Relaxed structures from a DFT study of interstitial H in amorphous In-Ga-Zn oxide (In:Ga:Zn = 2:1:1)

They can include metastable forms and reference structures, such as a clean host or a free molecule. Learned potentials proposed many of the starting structures, and made any amorphous part.

A periodic cell (Ga18HIn36O99Zn18, charge +1), relaxed in r2SCAN:
172
Lattice="13.1053 0 0 0 13.1053 0 0 0 13.1053" pbc="T T T"
O 4.881 11.356 0.079
O 2.162 2.121 0.242
O 2.305 5.388 0.293
O 8.972 4.362 0.446
O 10.572 6.758 0.371
In 2.789 11.075 0.439
Zn 11.765 11.52 0.438
Ga 1.008 0.735 0.526
O 12.333 1.103 0.518
In 11.113 4.634 0.469
O 6.47 0.481 0.601
In 8.561 13.087 0.648
In 8.033 6.3 0.842
In 4.385 5.639 0.893
Ga 9.037 9.824 0.935
In 5.699 2.365 1.09
O 7.862 8.384 1.073
O 1.87 9.358 1.222
In 1.04 6.818 1.305
O 4.955 8.752 1.565
O 10.353 12.382 1.555
O 12.672 5.394 1.697
O 6.233 5.838 1.931
In 5.461 12.1 2.017
In 10.996 1.309 2.116
O 8.908 1.516 2.108
O 12.685 11.184 2.093
O 4.254 1.325 2.247
In 2.606 2.76 2.219
O 1.249 0.004 2.349
H 0.555 12.371 2.276
O 10.913 3.432 2.372
O 12.729 8.055 2.42
Ga 0.465 9.645 2.376
In 10.701 7.606 2.525
O 9.943 9.593 2.532
O 7.073 10.81 2.497
O 3.547 11.239 2.47
O 6.88 3.076 2.591
In 8.863 3.817 2.6
O 3.918 4.314 2.594
O 2.705 7.036 2.56
O 0.567 2.728 2.735
O 9.229 6.056 2.755
In 6.629 8.767 2.799
In 3.327 9.006 2.87
In 10.918 11.342 3.352
In 12.586 4.315 3.455
O 6.236 0.116 3.646
Zn 7.607 1.418 3.605
In 5.874 4.508 3.76
Zn 3.138 5.683 3.794
O 11.631 0.455 3.922
Zn 2.353 11.87 3.886
O 1.516 9.862 3.959
Ga 4.575 1.196 4.13
In 0.513 1.149 4.173
Zn 7.597 11.692 4.152
O 2.646 2.046 4.324
O 4.795 9.135 4.365
O 7.001 7.674 4.493
O 7.897 4.533 4.654
O 10.358 7.835 4.707
O 9.403 11.825 4.674
O 4.749 5.846 4.843
In 8.662 6.505 4.866
O 3.899 12.729 4.91
O 8.839 1.834 4.976
O 5.378 2.641 4.977
O 1.745 5.035 4.995
O 11.592 5.054 5.062
O 11.971 10.446 5.054
Zn 10.086 0.448 5.286
O 1.137 12.594 5.301
Ga 5.191 7.563 5.362
Ga 0.361 9.358 5.36
Zn 4.747 10.861 5.411
O 0.229 2.733 5.597
Ga 2.032 3.28 5.582
O 0.347 7.508 5.605
Zn 10.371 9.547 5.746
O 6.612 11.033 5.668
O 3.139 7.726 6.104
Ga 1.833 6.467 6.224
In 8.163 3.223 6.343
In 11.527 6.829 6.291
In 11.971 3.813 6.71
O 9.512 6.307 6.846
In 2.838 12.875 6.777
Zn 4.906 2.542 6.877
O 3.518 10.907 6.862
In 12.84 12.095 6.881
O 10.993 0.116 7.005
O 5.806 7.364 7.049
O 0.742 10.177 6.997
O 2.929 2.884 7.072
Ga 7.535 10.706 7.136
O 9.331 10.287 7.183
O 10.057 3.251 7.271
O 11.235 8.592 7.409
O 6.824 2.071 7.532
In 2.576 9.178 7.499
O 1.091 0.387 7.829
Zn 6.319 0.266 7.93
O 4.443 0.639 7.881
O 7.476 4.669 7.888
O 2.072 5.401 7.86
O 12.286 5.546 7.927
Zn 5.755 5.687 7.874
Zn 10.667 1.723 8.191
O 7.777 12.248 8.188
O 1.005 7.905 8.341
O 4.928 4.005 8.38
Ga 8.923 5.645 8.455
Zn 5.464 8.492 8.541
O 6.984 9.625 8.498
In 9.989 12.012 8.509
O 12.401 2.769 8.642
Ga 3.074 3.95 8.669
In 9.581 8.745 8.771
In 12.641 9.308 8.834
O 12.08 11.396 8.81
Ga 0.744 6.208 8.882
Ga 0.75 1.682 9.084
Zn 6.659 3.267 9.105
O 3.785 9.172 9.168
O 8.324 7.226 9.309
Zn 3.495 0.618 9.607
O 9.998 0.774 9.701
O 2.344 2.445 9.68
O 5.548 6.741 9.707
O 9.704 4.85 9.919
O 9.301 10.563 9.94
O 2.457 12.063 9.885
In 11.658 4.326 9.955
O 11.216 8.3 10.12
Ga 3.604 10.672 10.179
In 7.206 10.869 10.181
O 5.212 11.511 10.327
O 0.204 5.43 10.439
O 3.304 4.693 10.535
O 0.109 0.915 10.618
O 2.386 7.13 10.63
O 0.668 9.844 10.582
O 7.635 2.832 10.662
Ga 7.086 7.268 10.7
In 0.431 11.936 10.673
Ga 8.507 1.229 10.762
Ga 4.077 6.405 10.767
O 7.403 12.895 10.914
O 4.386 1.28 11.18
O 6.698 9.012 11.259
Zn 8.529 4.352 11.532
Ga 1.703 8.611 11.453
Zn 10.034 10.981 11.626
In 11.45 1.237 11.697
In 3.295 2.938 11.748
Zn 1.568 5.613 11.704
O 11.626 12.1 11.731
O 3.21 9.722 11.848
O 11.473 3.445 11.856
O 7.611 6.045 11.905
In 5.564 12.899 11.884
In 11.518 8.006 12.113
O 9.467 1.22 12.342
O 4.714 6.98 12.392
O 0.459 7.676 12.519
In 5.213 9.051 12.691
O 1.345 12.267 12.722
O 8.444 11.162 12.897
O 4.789 3.716 13.007
O 10.705 9.71 12.991

A periodic cell (Ga18HIn36O99Zn18, charge +1), relaxed in HSE06:
172
Lattice="13.1053 0 0 0 13.1053 0 0 0 13.1053" pbc="T T T"
O 4.871 11.358 0.092
O 2.15 2.148 0.264
O 2.348 5.465 0.293
O 8.982 4.381 0.421
In 11.114 4.649 0.447
O 10.585 6.765 0.364
In 2.791 11.074 0.449
O 12.338 1.133 0.538
Zn 11.737 11.506 0.463
O 6.474 0.466 0.606
Ga 1.01 0.748 0.556
In 8.571 0.002 0.655
In 4.438 5.569 0.826
In 8.038 6.306 0.814
Ga 9.028 9.821 0.929
In 5.685 2.328 1.102
O 7.863 8.378 1.078
O 1.859 9.383 1.23
In 1.038 6.835 1.301
O 12.704 5.367 1.637
O 4.933 8.731 1.559
O 10.35 12.404 1.577
O 6.25 5.803 1.886
In 5.464 12.068 2.021
In 10.996 1.318 2.13
O 8.915 1.539 2.104
O 12.673 11.181 2.109
O 4.231 1.339 2.249
In 2.598 2.766 2.247
O 10.9 3.446 2.343
H 0.533 12.385 2.298
O 1.221 0.013 2.378
O 12.694 8.063 2.379
Ga 0.453 9.642 2.387
In 8.849 3.826 2.541
In 10.677 7.625 2.522
O 9.933 9.598 2.519
O 7.041 10.779 2.526
O 3.544 11.238 2.474
O 6.876 3.078 2.565
O 3.913 4.324 2.559
O 9.231 6.058 2.732
O 2.555 7.105 2.683
O 0.571 2.747 2.788
In 6.609 8.748 2.782
In 3.313 9.014 2.872
In 12.56 4.338 3.401
In 10.907 11.332 3.354
O 6.23 0.117 3.616
Zn 7.598 1.437 3.606
In 5.875 4.497 3.741
Zn 3.143 5.693 3.762
O 11.628 0.485 3.928
Zn 2.333 11.874 3.892
O 1.498 9.874 3.964
Ga 4.567 1.188 4.121
In 0.499 1.163 4.211
Zn 7.578 11.68 4.168
O 2.642 2.045 4.332
O 4.787 9.119 4.358
O 7.006 7.663 4.465
O 7.902 4.519 4.628
O 10.347 7.808 4.7
O 9.396 11.822 4.656
O 4.765 5.853 4.794
In 8.657 6.489 4.839
O 5.366 2.642 4.949
O 3.891 12.729 4.904
O 8.798 1.785 5.015
O 1.784 5.023 5.005
O 11.945 10.388 5.013
O 11.655 5.044 5.052
Zn 10.089 0.431 5.292
Ga 5.201 7.554 5.347
O 1.121 12.609 5.33
Ga 0.348 9.357 5.36
Zn 4.739 10.838 5.417
Ga 2.04 3.277 5.595
O 0.349 7.51 5.644
O 0.261 2.694 5.677
O 6.597 11.054 5.701
Zn 10.375 9.52 5.768
O 3.138 7.719 6.138
Ga 1.846 6.453 6.21
In 8.192 3.231 6.332
In 11.524 6.818 6.277
In 11.989 3.809 6.705
O 9.523 6.255 6.802
O 3.464 10.893 6.826
In 2.847 12.87 6.766
Zn 4.913 2.567 6.863
In 12.87 12.114 6.94
O 11.011 0.092 7.01
O 5.806 7.367 7.032
O 0.709 10.172 7
O 2.955 2.905 7.079
O 10.087 3.219 7.232
O 9.325 10.268 7.2
Ga 7.537 10.706 7.152
O 11.222 8.558 7.434
O 6.818 2.096 7.499
In 2.543 9.172 7.5
Zn 6.34 0.285 7.877
O 1.128 0.381 7.863
O 4.445 0.616 7.872
O 7.5 4.673 7.878
O 2.069 5.406 7.867
O 12.288 5.538 7.908
Zn 5.784 5.698 7.879
Zn 10.692 1.71 8.189
O 7.788 12.256 8.176
O 4.935 4.026 8.392
Ga 8.941 5.661 8.434
O 0.995 7.923 8.402
Zn 5.443 8.495 8.52
O 6.949 9.649 8.508
In 9.985 12.009 8.505
O 12.408 2.77 8.658
Ga 3.083 3.958 8.676
In 9.598 8.763 8.805
O 12.066 11.386 8.819
Ga 0.725 6.206 8.861
In 12.63 9.315 8.85
Ga 0.756 1.684 9.102
Zn 6.675 3.271 9.085
O 3.771 9.201 9.144
O 8.335 7.242 9.287
Zn 3.507 0.6 9.601
O 9.985 0.76 9.681
O 2.348 2.451 9.689
O 5.556 6.756 9.7
O 9.736 4.867 9.887
O 9.283 10.578 9.945
O 2.456 12.058 9.924
In 11.675 4.321 9.959
O 11.213 8.342 10.153
Ga 3.602 10.669 10.192
In 7.192 10.872 10.181
O 0.211 5.433 10.429
O 5.208 11.498 10.357
O 0.096 0.907 10.62
O 7.665 2.825 10.634
O 3.313 4.684 10.557
O 2.422 7.144 10.65
O 0.667 9.86 10.597
Ga 7.093 7.286 10.685
In 0.446 11.941 10.719
Ga 8.511 1.212 10.751
Ga 4.095 6.396 10.764
O 7.392 12.891 10.916
O 4.371 1.247 11.198
O 6.695 9.016 11.274
Ga 1.703 8.616 11.445
Zn 8.542 4.361 11.495
Zn 10.031 10.999 11.628
In 11.463 1.238 11.724
In 3.295 2.906 11.745
Zn 1.589 5.633 11.694
O 11.637 12.107 11.757
O 11.466 3.447 11.85
O 7.645 6.065 11.878
O 3.215 9.716 11.858
In 5.566 12.886 11.897
In 11.53 8.022 12.132
O 9.476 1.197 12.325
O 4.771 6.952 12.376
O 0.462 7.685 12.513
In 5.196 9.027 12.688
O 1.369 12.292 12.75
O 8.454 11.183 12.926
O 4.808 3.66 12.985
O 10.691 9.713 12.987

A periodic cell (Ga18HIn36O99Zn18, charge -1), relaxed in r2SCAN:
172
Lattice="13.1053 0 0 0 13.1053 0 0 0 13.1053" pbc="T T T"
O 4.925 11.338 0.122
O 2.164 2.076 0.218
O 2.32 5.485 0.341
O 10.527 6.765 0.325
O 8.966 4.358 0.433
In 2.819 11.011 0.439
Zn 11.796 11.581 0.428
In 11.103 4.658 0.462
O 6.498 0.488 0.596
O 12.364 1.063 0.566
In 8.57 13.071 0.588
Ga 1.044 0.64 0.669
In 8.021 6.313 0.823
Ga 9.044 9.753 0.836
In 4.407 5.548 0.857
O 7.733 8.416 0.993
In 5.758 2.388 1.105
O 1.852 9.322 1.24
In 1.045 6.907 1.337
O 10.311 12.379 1.533
O 4.903 8.69 1.618
O 12.621 5.492 1.694
O 6.232 5.774 1.899
O 8.905 1.544 2.043
In 10.974 1.312 2.108
O 12.628 11.202 2.07
In 5.424 12.173 2.068
O 4.374 1.285 2.262
In 2.607 2.563 2.251
O 1.557 0.346 2.436
O 10.919 3.457 2.364
O 12.707 8.112 2.413
Ga 0.441 9.714 2.379
In 10.712 7.585 2.53
O 9.846 9.539 2.481
O 3.542 11.212 2.46
O 6.915 3.1 2.626
In 8.878 3.878 2.608
O 3.914 4.22 2.555
O 9.181 6.084 2.723
O 2.572 7.079 2.746
O 6.953 10.834 2.673
O 0.601 2.853 2.835
In 6.605 8.786 2.818
In 3.295 9.021 2.95
In 10.861 11.3 3.292
In 12.579 4.405 3.443
Zn 7.699 1.439 3.588
O 6.297 0.184 3.682
Zn 3.099 5.571 3.724
Zn 2.273 12.034 3.716
In 5.892 4.533 3.781
O 11.61 0.456 3.892
O 1.502 9.911 3.956
In 0.471 1.166 4.143
Ga 4.632 1.24 4.168
Zn 7.538 11.773 4.28
O 2.748 2.073 4.391
O 6.925 7.585 4.443
O 4.819 9.172 4.431
O 7.926 4.579 4.688
O 10.401 7.741 4.677
O 9.387 11.819 4.687
O 4.684 5.832 4.811
O 3.905 12.732 4.816
In 8.652 6.58 4.949
O 11.887 10.287 4.873
O 8.932 1.839 4.966
O 5.453 2.671 5.025
O 1.745 5.024 5.035
O 11.623 5.048 5.096
Zn 10.164 0.417 5.319
Ga 0.318 9.373 5.319
O 1.122 12.64 5.308
Ga 5.136 7.532 5.383
Zn 4.72 10.907 5.387
Ga 2.049 3.271 5.611
O 0.39 7.521 5.63
O 0.277 2.667 5.687
Zn 10.306 9.594 5.744
O 6.478 11.522 5.949
O 3.165 7.757 6.137
Ga 1.882 6.471 6.214
In 8.2 3.203 6.326
In 11.564 6.85 6.302
In 12.028 3.812 6.732
O 8.687 9.261 6.695
In 2.855 12.924 6.677
O 3.466 10.937 6.831
Zn 4.935 2.492 6.917
O 9.562 6.31 6.914
O 11.172 0.332 6.995
O 5.806 7.28 7.046
O 0.658 10.217 6.954
In 12.905 12.196 6.977
O 2.968 2.925 7.104
Ga 7.493 10.542 7.116
H 10.407 10.992 7.1
O 10.079 3.341 7.32
Zn 6.436 0.058 7.443
O 11.264 8.658 7.374
O 6.908 1.951 7.481
In 2.507 9.24 7.478
O 4.517 0.586 7.769
O 1.207 0.419 7.881
O 7.506 4.592 7.901
O 2.143 5.458 7.898
Zn 5.804 5.626 7.918
O 12.351 5.564 7.932
O 7.919 12.097 8.138
Zn 10.696 1.799 8.221
O 4.978 3.94 8.43
O 0.985 7.973 8.382
Ga 8.954 5.564 8.475
Zn 5.358 8.409 8.518
O 6.725 9.69 8.529
In 10.089 12.05 8.502
In 9.537 8.621 8.604
O 12.457 2.799 8.689
Ga 3.113 3.96 8.703
Ga 0.796 6.259 8.904
In 12.602 9.367 8.864
O 12.261 11.503 8.946
Ga 0.803 1.695 9.127
Zn 6.695 3.124 9.071
O 3.71 9.164 9.152
O 8.29 7.15 9.3
Zn 3.624 0.53 9.523
O 10.029 0.769 9.679
O 2.405 2.439 9.695
O 5.529 6.713 9.711
O 9.33 10.453 9.831
O 2.511 12.045 9.948
In 11.705 4.346 9.978
O 9.739 4.827 9.966
O 11.199 8.231 10.053
In 7.24 10.869 10.139
Ga 3.643 10.636 10.207
O 0.244 5.449 10.449
O 5.236 11.49 10.368
O 7.67 2.796 10.65
O 3.319 4.674 10.578
O 2.397 7.115 10.632
O 0.156 0.934 10.658
Ga 8.548 1.199 10.746
Ga 7.076 7.257 10.691
O 0.634 9.828 10.658
In 0.478 11.944 10.709
Ga 4.081 6.383 10.798
O 7.467 12.857 10.947
O 4.462 1.246 11.111
O 6.719 8.994 11.265
Zn 8.519 4.331 11.538
Ga 1.712 8.598 11.457
Zn 10.059 10.919 11.536
In 11.512 1.248 11.739
In 3.304 2.843 11.728
Zn 1.574 5.62 11.75
O 11.604 12.107 11.727
O 11.54 3.456 11.884
O 7.59 6.02 11.896
O 3.25 9.671 11.868
In 5.599 12.869 11.897
In 11.524 7.973 12.051
O 9.512 1.235 12.326
O 4.753 6.953 12.407
O 0.455 7.64 12.503
In 5.303 9.015 12.763
O 1.348 12.214 12.777
O 10.687 9.665 12.919
O 8.447 11.129 12.853
O 4.825 3.661 12.956

A periodic cell (Ga18HIn36O99Zn18, charge -1), relaxed in HSE06:
172
Lattice="13.1053 0 0 0 13.1053 0 0 0 13.1053" pbc="T T T"
O 4.896 11.372 0.133
O 2.16 2.091 0.239
O 2.34 5.508 0.317
O 10.569 6.771 0.321
O 8.977 4.381 0.403
In 11.108 4.672 0.439
Zn 11.768 11.556 0.45
In 2.81 11.021 0.453
O 6.508 0.486 0.599
O 12.368 1.097 0.585
In 8.582 13.092 0.609
Ga 1.041 0.652 0.689
In 4.412 5.509 0.835
In 7.998 6.31 0.808
Ga 9.039 9.758 0.842
O 7.761 8.4 1.018
In 5.733 2.357 1.112
O 1.848 9.341 1.248
In 1.049 6.893 1.318
O 12.671 5.437 1.634
O 4.905 8.716 1.604
O 10.315 12.401 1.562
O 6.227 5.753 1.874
In 10.984 1.317 2.128
O 8.92 1.565 2.053
O 12.613 11.168 2.083
In 5.425 12.146 2.069
O 4.353 1.283 2.263
In 2.594 2.563 2.274
O 10.908 3.467 2.334
O 12.692 8.081 2.378
Ga 0.431 9.683 2.39
O 1.534 0.356 2.459
In 8.865 3.872 2.538
O 3.903 4.217 2.544
In 10.691 7.601 2.513
O 9.855 9.546 2.474
O 3.538 11.21 2.469
O 6.91 3.1 2.592
O 9.182 6.07 2.691
O 2.544 7.096 2.745
O 6.938 10.816 2.685
In 6.596 8.779 2.805
O 0.606 2.859 2.89
In 3.288 9.021 2.937
In 10.863 11.29 3.301
In 12.551 4.409 3.395
Zn 7.682 1.46 3.593
O 6.293 0.176 3.654
Zn 3.107 5.589 3.71
Zn 2.266 12.04 3.721
In 5.886 4.508 3.763
O 11.617 0.486 3.907
O 1.487 9.889 3.958
In 0.473 1.174 4.181
Ga 4.624 1.228 4.159
Zn 7.535 11.765 4.282
O 2.749 2.071 4.401
O 6.947 7.602 4.433
O 4.804 9.152 4.419
O 7.923 4.551 4.661
O 10.385 7.705 4.654
O 9.392 11.804 4.679
O 4.714 5.844 4.767
O 3.903 12.731 4.823
In 8.647 6.541 4.902
O 11.868 10.229 4.851
O 8.882 1.779 5.012
O 5.444 2.664 5
O 1.79 5.023 5.045
O 11.674 5.038 5.08
Zn 10.166 0.398 5.327
Ga 0.309 9.364 5.327
O 1.119 12.645 5.333
Ga 5.154 7.529 5.367
Zn 4.716 10.89 5.391
Ga 2.06 3.273 5.619
O 0.304 2.651 5.74
O 0.383 7.517 5.662
Zn 10.298 9.546 5.744
O 6.476 11.506 5.943
Ga 1.883 6.463 6.216
O 3.157 7.75 6.157
In 8.222 3.207 6.323
In 11.55 6.836 6.282
In 12.037 3.808 6.72
O 8.701 9.284 6.747
In 2.863 12.909 6.677
O 3.436 10.922 6.811
Zn 4.938 2.507 6.909
O 9.559 6.259 6.854
O 11.188 0.296 7.002
O 5.785 7.29 7.042
O 0.644 10.212 6.958
In 12.931 12.202 7.022
O 2.989 2.948 7.109
Ga 7.49 10.552 7.127
H 10.448 10.95 7.17
O 10.106 3.298 7.277
Zn 6.443 0.077 7.431
O 11.262 8.617 7.393
O 6.894 1.976 7.46
In 2.491 9.229 7.479
O 4.51 0.577 7.767
O 1.234 0.421 7.9
O 7.524 4.604 7.893
O 2.124 5.456 7.906
Zn 5.823 5.641 7.925
O 12.336 5.556 7.909
O 7.92 12.111 8.124
Zn 10.727 1.777 8.214
O 4.982 3.963 8.439
O 0.98 7.981 8.422
Ga 8.96 5.6 8.451
Zn 5.341 8.421 8.514
O 6.686 9.725 8.53
In 10.082 12.049 8.506
In 9.56 8.669 8.638
O 12.461 2.801 8.697
Ga 3.118 3.968 8.709
Ga 0.757 6.254 8.874
In 12.604 9.375 8.869
O 12.277 11.5 8.968
Ga 0.805 1.697 9.139
Zn 6.708 3.136 9.056
O 3.693 9.193 9.143
O 8.31 7.184 9.285
Zn 3.623 0.53 9.528
O 10.009 0.757 9.657
O 2.396 2.455 9.707
O 5.541 6.732 9.717
O 9.761 4.852 9.926
O 9.3 10.479 9.851
In 11.709 4.336 9.976
O 2.505 12.054 9.975
O 11.197 8.297 10.086
In 7.214 10.882 10.135
Ga 3.631 10.646 10.216
O 0.224 5.47 10.437
O 5.223 11.487 10.399
O 7.697 2.795 10.627
O 3.325 4.67 10.593
O 0.137 0.93 10.656
Ga 8.548 1.187 10.74
O 2.434 7.128 10.652
Ga 7.091 7.283 10.68
O 0.653 9.841 10.66
In 0.477 11.947 10.732
Ga 4.101 6.373 10.806
O 7.446 12.861 10.939
O 4.446 1.235 11.131
O 6.708 9.004 11.281
Ga 1.72 8.602 11.448
Zn 8.532 4.348 11.5
Zn 10.047 10.942 11.552
In 3.3 2.832 11.738
Zn 1.588 5.633 11.718
In 11.521 1.248 11.768
O 11.611 12.114 11.752
O 11.521 3.457 11.872
O 7.622 6.048 11.876
O 3.254 9.676 11.88
In 5.597 12.873 11.909
In 11.542 7.998 12.067
O 9.518 1.208 12.312
O 4.782 6.93 12.411
O 0.465 7.659 12.5
In 5.259 8.999 12.742
O 1.356 12.233 12.797
O 10.676 9.672 12.921
O 8.458 11.155 12.891
O 4.827 3.63 12.956

A periodic cell (Ga18HIn36O99Zn18, charge +1), relaxed in r2SCAN:
172
Lattice="13.1053 0 0 0 13.1053 0 0 0 13.1053" pbc="T T T"
O 2.069 2.218 0.053
O 4.904 11.335 0.091
O 2.317 5.378 0.204
O 9.023 4.383 0.435
In 2.778 11.031 0.449
In 11.199 4.608 0.505
O 10.811 6.685 0.462
Zn 11.949 11.868 0.507
O 6.416 0.548 0.648
O 12.416 0.988 0.582
In 8.545 0.062 0.661
Ga 1.144 0.708 0.655
In 4.452 5.646 0.862
In 8.018 6.285 0.874
Ga 9.011 9.831 0.941
O 7.868 8.36 1.127
In 5.43 2.38 1.169
O 1.819 9.276 1.204
In 1.031 6.94 1.264
In 1.86 3.729 1.475
O 4.967 8.627 1.562
O 10.35 12.465 1.57
O 13.103 5.117 1.656
O 6.244 5.739 1.947
O 8.935 1.595 2.142
O 12.684 11.183 2.106
In 5.461 12.076 2.052
H 3.172 0.826 2.23
In 11.031 1.351 2.162
O 1.758 0.195 2.328
O 4.186 1.017 2.282
O 10.941 3.496 2.373
O 3.756 4.182 2.394
O 12.7 8.017 2.438
Ga 0.422 9.644 2.372
O 3.575 11.087 2.434
In 8.828 3.788 2.543
O 2.733 6.949 2.487
In 10.642 7.669 2.547
O 9.92 9.637 2.544
O 7.055 10.781 2.541
O 6.789 3.02 2.562
O 0.567 2.725 2.727
O 9.223 6.057 2.75
In 6.613 8.757 2.845
In 3.324 8.929 2.858
In 10.951 11.371 3.331
Zn 7.58 1.426 3.621
In 12.6 4.269 3.577
O 6.243 0.103 3.685
Zn 3.136 5.544 3.702
Zn 2.294 11.817 3.738
In 5.889 4.457 3.785
O 11.71 0.485 3.929
O 1.514 9.787 3.93
In 0.681 1.08 4.04
Ga 4.482 1.145 4.218
Zn 7.611 11.7 4.18
O 4.799 9.07 4.349
O 6.96 7.56 4.479
O 2.668 1.836 4.589
O 7.909 4.479 4.627
O 10.311 7.86 4.717
O 9.434 11.822 4.669
O 4.698 5.774 4.798
O 3.909 12.564 4.824
O 1.72 5.002 4.925
In 8.662 6.465 4.87
O 8.829 1.788 5
O 5.354 2.613 4.959
O 11.977 10.433 5.048
O 11.518 5.088 5.065
O 1.121 12.496 5.242
Zn 10.134 0.446 5.274
Ga 5.149 7.494 5.355
Ga 0.371 9.356 5.36
Zn 4.757 10.791 5.397
O 0.175 2.79 5.465
Ga 2.011 3.24 5.562
O 0.344 7.498 5.624
Zn 10.354 9.596 5.742
O 6.634 10.954 5.674
Ga 1.843 6.439 6.148
O 3.14 7.708 6.071
In 11.498 6.862 6.288
In 8.178 3.196 6.354
In 11.962 3.816 6.696
In 2.82 12.818 6.655
In 12.843 12.093 6.845
Zn 4.871 2.556 6.874
O 9.497 6.301 6.852
O 3.559 10.868 6.887
O 11.001 0.117 7.011
O 5.783 7.332 7.04
O 0.76 10.172 6.991
O 2.924 2.999 7.074
O 9.35 10.335 7.209
Ga 7.544 10.707 7.165
O 10.063 3.248 7.289
O 11.221 8.617 7.407
O 6.8 2.07 7.518
In 2.588 9.152 7.504
O 1.116 0.403 7.753
O 4.416 0.629 7.771
O 2.045 5.453 7.814
Zn 6.296 0.259 7.883
O 7.509 4.649 7.904
O 12.245 5.558 7.893
Zn 5.801 5.675 7.902
Zn 10.698 1.716 8.192
O 7.742 12.244 8.233
O 4.944 4.01 8.4
O 1.01 7.95 8.405
Ga 8.957 5.627 8.474
Zn 5.508 8.494 8.524
O 7.062 9.588 8.533
In 10.012 12.022 8.538
O 12.434 2.78 8.613
Ga 3.072 4.017 8.642
Ga 0.679 6.231 8.801
In 9.575 8.768 8.789
In 12.633 9.337 8.835
O 12.107 11.417 8.803
Ga 0.783 1.672 9.034
Zn 6.668 3.243 9.107
O 3.829 9.159 9.166
O 8.369 7.205 9.339
Zn 3.522 0.569 9.518
O 2.37 2.451 9.629
O 10.018 0.784 9.708
O 5.601 6.748 9.71
O 9.735 4.826 9.948
O 2.479 12.037 9.858
In 11.681 4.286 9.972
O 9.346 10.589 9.987
O 11.231 8.263 10.092
Ga 3.651 10.669 10.166
In 7.25 10.889 10.205
O 5.252 11.518 10.331
O 0.2 5.445 10.375
O 3.296 4.733 10.489
O 0.11 0.906 10.552
O 2.442 7.166 10.632
O 0.64 9.859 10.613
O 7.658 2.834 10.661
Ga 4.117 6.427 10.743
Ga 7.124 7.285 10.719
In 0.468 11.947 10.678
Ga 8.546 1.241 10.784
O 7.453 12.904 10.991
O 4.417 1.228 11.095
O 6.736 9.023 11.29
Ga 1.716 8.634 11.421
Zn 8.526 4.351 11.55
In 3.342 2.902 11.595
Zn 1.579 5.658 11.599
In 11.522 1.239 11.729
Zn 10.073 10.986 11.713
O 3.228 9.728 11.844
O 11.657 12.111 11.758
O 11.613 3.428 11.903
O 7.639 6.061 11.933
In 5.593 12.899 11.916
In 11.517 7.976 12.086
O 9.526 1.267 12.36
O 4.744 6.975 12.38
O 0.477 7.632 12.45
In 5.24 9.067 12.711
O 1.389 12.281 12.723
O 4.777 3.712 12.911
O 10.566 9.57 12.95
O 8.439 11.218 12.957
